Relaxed point defects in CdInPSe (R3m)

Each is one defect in a periodic cell, named by the atoms that it adds and removes. Nearby atoms may have rearranged, and its site needn't be the most stable one. Unless it was free, the lattice is the bulk crystal's, which may come from another functional.

Mn in place of one In atom (Cd12In11MnP12Se12, charge +1, atomic moments summing to 3.3 μB), relaxed in HSE06:
48
Lattice="-8.4226 2.4314 -6.9843 -2.1056 -8.5099 -6.9843 -10.5282 1.2157 6.9843" pbc="T T T"
P -10.501 -6.066 -11.432
In -10.549 -3.628 -10.685
Se -4.197 -7.288 -8.038
Se -14.724 -3.669 -8.009
Se -6.348 -3.669 -8.03
Se -10.52 -3.633 -8.034
Se -8.406 0.005 -8.04
Cd -16.869 -4.88 -7.018
Cd -8.454 -4.887 -6.968
Cd -4.229 -4.859 -6.989
Cd -14.75 -1.227 -6.987
Cd -10.52 -1.204 -6.979
Cd -6.319 -1.238 -6.988
Cd -12.595 -4.865 -6.947
P -16.828 -4.884 -4.466
P -18.952 -1.196 -4.462
P -12.509 -4.867 -4.383
P -8.507 -4.918 -4.41
P -4.252 -4.861 -4.446
P -6.33 -1.26 -4.446
P -14.757 -1.229 -4.449
P -10.54 -1.209 -4.44
P -12.625 2.408 -4.44
In -14.687 -6.065 -3.697
In -6.356 -6.117 -3.669
In -16.867 -2.451 -3.699
In -8.47 -2.456 -3.668
In -12.657 -2.425 -3.696
In -4.203 -2.433 -3.679
In -14.741 1.19 -3.699
In -10.506 1.22 -3.689
In -6.31 1.18 -3.702
Mn -10.538 -6.089 -3.643
Se -10.538 -6.082 -1.14
Se -12.648 -2.422 -1.051
Se -14.737 1.196 -1.053
Se -6.297 1.209 -1.051
Se -8.43 -2.417 -1.025
Se -4.207 -2.435 -1.042
Se -10.497 1.229 -1.033
Cd -10.554 -3.66 -0.029
Cd -12.618 0.008 -0.003
Cd -8.4 0.023 0.035
Cd -4.195 -0.007 0.005
P -12.61 0.011 2.538
P -8.36 0.105 2.598
In -10.488 -1.181 3.286
Cd -10.525 1.215 6.974

Mn in place of one In atom (Cd12In11MnP12Se12, atomic moments summing to 3.9 μB), relaxed in HSE06:
48
Lattice="-8.4226 2.4314 -6.9843 -2.1056 -8.5099 -6.9843 -10.5282 1.2157 6.9843" pbc="T T T"
P -10.513 -6.077 -11.441
In -10.543 -3.643 -10.678
Se -4.178 -7.295 -8.039
Se -14.72 -3.662 -8.022
Se -6.351 -3.672 -8.019
Se -10.534 -3.64 -8.038
Se -8.403 0.027 -8.036
Cd -16.853 -4.866 -6.977
Cd -8.472 -4.897 -6.965
Cd -14.753 -1.229 -6.978
Cd -10.51 -1.208 -6.985
Cd -12.625 -4.874 -6.935
P -4.239 -4.865 -4.451
P -6.333 -1.248 -4.453
P -16.826 -4.885 -4.437
P -12.534 -4.901 -4.415
P -8.486 -4.909 -4.419
P -18.96 -1.19 -4.437
P -14.754 -1.229 -4.437
P -10.539 -1.222 -4.446
P -12.642 2.414 -4.447
In -14.689 -6.073 -3.705
In -6.354 -6.103 -3.674
In -12.653 -2.471 -3.71
In -8.458 -2.465 -3.673
In -16.869 -2.447 -3.693
In -4.214 -2.436 -3.686
In -14.782 1.211 -3.71
In -10.524 1.212 -3.7
In -6.314 1.191 -3.693
Mn -10.524 -6.078 -3.615
Se -10.467 -6.045 -1.092
Se -12.633 -2.43 -1.053
Se -14.736 1.212 -1.054
Se -10.507 1.223 -1.058
Se -6.31 1.199 -1.053
Se -8.423 -2.416 -1.036
Se -4.207 -2.435 -1.044
Cd -12.571 -7.259 -0.019
Cd -10.535 -3.656 0.009
Cd -14.746 -3.646 -0.011
Cd -16.844 -0.012 -0.012
Cd -12.624 0.004 -0.016
Cd -8.424 0.005 0.047
Cd -4.192 0.003 -0.001
P -12.625 0 2.528
P -8.399 0.105 2.567
In -10.492 -1.177 3.281

Mn in place of one In atom (Cd12In11MnP12Se12, charge -1, atomic moments summing to 4.5 μB), loosely relaxed in HSE06:
48
Lattice="-8.4226 2.4314 -6.9843 -2.1056 -8.5099 -6.9843 -10.5282 1.2157 6.9843" pbc="T T T"
P -10.528 -6.082 -11.425
In -10.523 -3.648 -10.669
Se -4.204 -7.306 -8.04
Se -14.726 -3.661 -8.04
Se -10.522 -3.655 -8.027
Se -6.322 -3.655 -8.038
Se -8.425 0.004 -8.04
Cd -16.869 -4.854 -6.985
Cd -21.02 -4.848 -6.983
Cd -14.766 -1.234 -6.982
Cd -10.526 -1.221 -6.974
Cd -12.637 -4.869 -6.928
Cd -8.425 -4.869 -6.921
P -16.841 -4.872 -4.442
P -12.556 -4.921 -4.409
P -8.474 -4.896 -4.402
P -4.207 -4.869 -4.448
P -18.95 -1.211 -4.442
P -14.735 -1.214 -4.443
P -10.533 -1.229 -4.437
P -6.314 -1.218 -4.448
P -12.641 2.427 -4.438
In -14.698 -6.057 -3.718
In -6.342 -6.06 -3.712
In -12.645 -2.487 -3.723
In -8.415 -2.469 -3.712
In -16.842 -2.435 -3.705
In -4.202 -2.433 -3.7
In -14.788 1.232 -3.722
In -10.535 1.205 -3.694
In -6.314 1.212 -3.684
Mn -10.507 -6.069 -3.629
Se -10.516 -6.075 -1.072
Se -12.629 -2.432 -1.061
Se -8.424 -2.417 -1.054
Se -4.215 -2.44 -1.051
Se -14.734 1.214 -1.059
Se -10.517 1.218 -1.051
Se -6.315 1.217 -1.043
Cd -14.737 -3.655 -0.007
Cd -10.529 -3.677 -0.001
Cd -16.846 -0.002 -0.006
Cd -12.632 -0.004 -0.001
Cd -4.209 -0.005 0.009
Cd -8.426 -0.004 0.057
P -12.626 0.002 2.541
P -8.431 0.091 2.575
In -10.486 -1.195 3.267

Mn in place of one In atom (Cd12In11MnP12Se12, charge +4, atomic moments summing to 2.7 μB), relaxed in HSE06:
48
Lattice="-8.4226 2.4314 -6.9843 -2.1056 -8.5099 -6.9843 -10.5282 1.2157 6.9843" pbc="T T T"
P -10.509 -6.072 -11.443
In -10.538 -3.657 -10.677
Se -4.201 -7.3 -8.026
Se -14.7 -3.655 -7.974
Se -6.325 -3.655 -8.036
Se -10.492 -3.621 -8.025
Se -8.421 0.002 -8.028
Cd -16.847 -4.87 -7.033
Cd -12.555 -4.876 -7.01
Cd -8.428 -4.868 -6.971
Cd -4.24 -4.872 -6.99
Cd -10.523 -1.212 -6.969
Cd -6.335 -1.242 -6.989
P -16.827 -4.879 -4.482
P -18.949 -1.206 -4.481
P -12.548 -4.916 -4.407
P -8.471 -4.89 -4.383
P -4.227 -4.866 -4.43
P -14.757 -1.23 -4.444
P -10.539 -1.215 -4.414
P -6.321 -1.231 -4.429
P -12.634 2.417 -4.413
In -14.736 -6.103 -3.675
Mn -10.504 -6.071 -3.666
In -16.878 -2.461 -3.701
In -12.658 -2.451 -3.698
In -4.226 -2.446 -3.683
In -14.764 1.197 -3.698
In -10.521 1.216 -3.683
In -6.325 1.207 -3.692
In -6.331 -6.112 -3.647
In -8.453 -2.426 -3.648
Se -10.521 -6.079 -1.199
Se -12.645 -2.448 -1.041
Se -8.408 -2.396 -0.988
Se -4.195 -2.425 -1.026
Se -14.754 1.21 -1.041
Se -10.528 1.213 -1.025
Se -6.27 1.231 -1.04
Cd -12.617 -7.291 -0.022
Cd -10.532 -3.653 -0.049
Cd -6.302 -3.641 -0.014
Cd -12.649 -0.012 -0.034
Cd -4.2 -0.004 0.016
Cd -8.39 0.072 -0.025
P -12.641 -0.01 2.529
P -8.425 0.09 2.579
In -10.542 -1.212 3.307

Mn in place of one In atom (Cd12In11MnP12Se12, charge +2, atomic moments summing to 2.7 μB), relaxed in HSE06:
48
Lattice="-8.4226 2.4314 -6.9843 -2.1056 -8.5099 -6.9843 -10.5282 1.2157 6.9843" pbc="T T T"
P -10.498 -6.067 -11.431
In -10.542 -3.637 -10.683
Se -4.196 -7.297 -8.034
Se -14.715 -3.66 -7.983
Se -6.334 -3.662 -8.018
Se -10.496 -3.626 -8.032
Se -8.415 0.006 -8.034
Cd -16.85 -4.879 -7.009
Cd -12.561 -4.881 -7.016
Cd -8.432 -4.869 -6.954
Cd -4.231 -4.87 -6.984
Cd -14.724 -1.211 -6.983
Cd -10.525 -1.206 -6.969
Cd -6.329 -1.236 -6.985
P -16.823 -4.87 -4.462
P -18.944 -1.209 -4.464
P -12.537 -4.91 -4.426
P -8.489 -4.898 -4.383
P -4.24 -4.86 -4.439
P -14.749 -1.229 -4.446
P -10.545 -1.214 -4.43
P -6.326 -1.244 -4.441
P -12.643 2.411 -4.431
In -14.718 -6.102 -3.681
In -6.332 -6.118 -3.662
In -16.857 -2.444 -3.687
In -12.647 -2.449 -3.688
In -8.459 -2.422 -3.658
In -4.217 -2.436 -3.67
In -14.761 1.201 -3.689
In -10.514 1.222 -3.708
In -6.307 1.196 -3.696
Mn -10.504 -6.07 -3.646
Se -10.536 -6.095 -1.174
Se -12.646 -2.449 -1.055
Se -14.755 1.204 -1.055
Se -8.419 -2.407 -0.996
Se -4.199 -2.428 -1.038
Se -10.532 1.212 -1.049
Se -6.283 1.23 -1.044
Cd -10.54 -3.656 -0.025
Cd -12.648 -0.014 -0.018
Cd -4.2 -0.007 0.013
Cd -8.403 0.07 -0.027
P -12.628 -0.006 2.524
P -8.416 0.097 2.567
In -10.533 -1.202 3.305
Cd -10.523 1.213 6.978
